Relaxed structures from a DFT study of the aqueous cleavage of the Si-O bond of Si(OH)3-OB(OH)3⁻ (a cluster model of borosilicate glass) by F⁻; 3 further explicit waters

They can include metastable forms and fragments. Learned potentials proposed many of the starting structures.

The reactants' complex (1 B, 1 F, 12 H, 10 O and 1 Si atoms, charge -2, singlet), relaxed in B3LYP-D4 in a continuum of water:
25
pbc="F F F"
O -0.415 -1.489 -1.465
B -0.688 -1.305 -0.028
O 0.291 -2.053 0.814
O -2.028 -1.803 0.279
O -0.609 0.16 0.237
Si 0.619 1.09 0.757
O 0.681 1.197 2.39
O 0.43 2.62 0.22
O 2.055 0.448 0.242
F 0.312 2.597 -2.334
O 0.119 -1.282 3.391
O 1.493 0.237 -2.444
O -2.048 1.496 -1.814
H -0.351 -2.428 -1.689
H 1.196 -1.785 0.591
H -2.223 -1.695 1.22
H 0.476 0.356 2.872
H 0.396 2.7 -0.785
H 2.067 0.323 -0.74
H 0.135 -1.665 2.471
H -0.801 -1.367 3.685
H 1.043 1.123 -2.489
H 0.784 -0.404 -2.194
H -1.231 1.962 -2.123
H -1.702 0.967 -1.065

The products' complex (1 B, 1 F, 12 H, 10 O and 1 Si atoms, charge -2, singlet), relaxed in B3LYP-D4 in a continuum of water:
25
pbc="F F F"
O -2.278 0.771 0.005
B -1.786 -0.061 -1.12
O -0.835 0.828 -1.824
O -2.873 -0.534 -1.985
O -1.078 -1.274 -0.63
Si 1.009 1.857 1.145
O -0.567 2.234 1.43
O 1.568 0.623 1.96
O 1.265 1.785 -0.479
F 1.795 3.22 1.591
O 1.529 -1.76 -1.448
O -0.248 -1.389 2.042
O 3.171 -0.995 0.681
H -2.841 0.244 0.589
H -0.508 0.392 -2.623
H -3.42 0.21 -2.274
H -1.234 1.684 0.928
H 0.422 -0.653 2.062
H 0.504 1.42 -1.014
H 0.609 -1.565 -1.156
H 2.099 -1.498 -0.689
H -0.577 -1.369 1.115
H -1.613 -2.066 -0.78
H 3.318 -1.742 1.278
H 2.571 -0.361 1.196

An intermediate (1 B, 1 F, 12 H, 10 O and 1 Si atoms, charge -2, singlet), relaxed in B3LYP-D4 in a continuum of water:
25
pbc="F F F"
O -0.317 -1.819 1.025
B 0.725 -1.221 0.183
O 0.626 -1.794 -1.2
O 2.046 -1.562 0.793
O 0.61 0.225 0.04
Si -0.541 1.359 0.262
O -2.162 0.962 -0.025
O -0.336 2.023 -1.331
O -0.166 2.822 1.001
F -0.831 0.714 2.009
O -2.048 -1.239 -1.861
O 1.637 -0.016 3.103
O 0.876 0.27 -3.081
H -0.634 -1.141 1.645
H 0.863 -2.732 -1.212
H 2.761 -1.168 0.273
H -2.599 0.603 0.76
H -0.933 2.75 -1.552
H -0.24 2.777 1.965
H -2.177 -0.469 -1.269
H -1.119 -1.512 -1.677
H 0.762 0.324 2.829
H 1.895 -0.581 2.337
H 0.431 0.947 -2.517
H 0.872 -0.523 -2.5

An intermediate (1 B, 1 F, 12 H, 10 O and 1 Si atoms, charge -2, singlet), relaxed in B3LYP-D4 in a continuum of water:
25
pbc="F F F"
O -1.882 0.531 -0.573
B -0.802 -0.349 -1.097
O -0.725 -0.173 -2.557
O -0.98 -1.755 -0.788
O 0.448 0.178 -0.447
Si 1.217 1.916 -0.558
O 2.445 1.386 0.437
O 1.283 1.762 -2.224
O -0.178 2.588 0.075
F 1.96 3.449 -0.646
O -2.192 0.047 2.147
O 1.825 -1.128 1.192
O -0.414 -2.089 2.026
H -2.687 0.466 -1.104
H -0.337 -0.96 -2.965
H -0.909 -1.932 0.169
H 2.355 0.459 0.783
H 0.705 1.036 -2.542
H -0.938 1.973 -0.001
H -1.588 -0.724 2.228
H -2.149 0.26 1.186
H 2.363 -1.803 0.754
H 0.964 -0.471 0.187
H -0.308 -2.895 2.551
H 0.525 -1.774 1.769

A reactant or product on its own (1 B, 6 H, 7 O and 1 Si atoms, charge -1, singlet), relaxed in B3LYP-D4 in a continuum of water:
15
pbc="F F F"
O 0.66 1.248 1.49
B -0.306 0.171 1.247
O -1.545 0.783 0.691
O -0.539 -0.553 2.501
O 0.184 -0.794 0.209
Si 0.475 -0.448 -1.34
O -0.612 0.69 -1.827
O 0.408 -1.78 -2.3
O 2.016 0.052 -1.638
H 1.458 0.896 1.908
H -1.823 1.538 1.226
H -1.114 -1.315 2.348
H -1.157 0.959 -1.045
H -0.431 -2.262 -2.34
H 2.328 0.815 -1.13
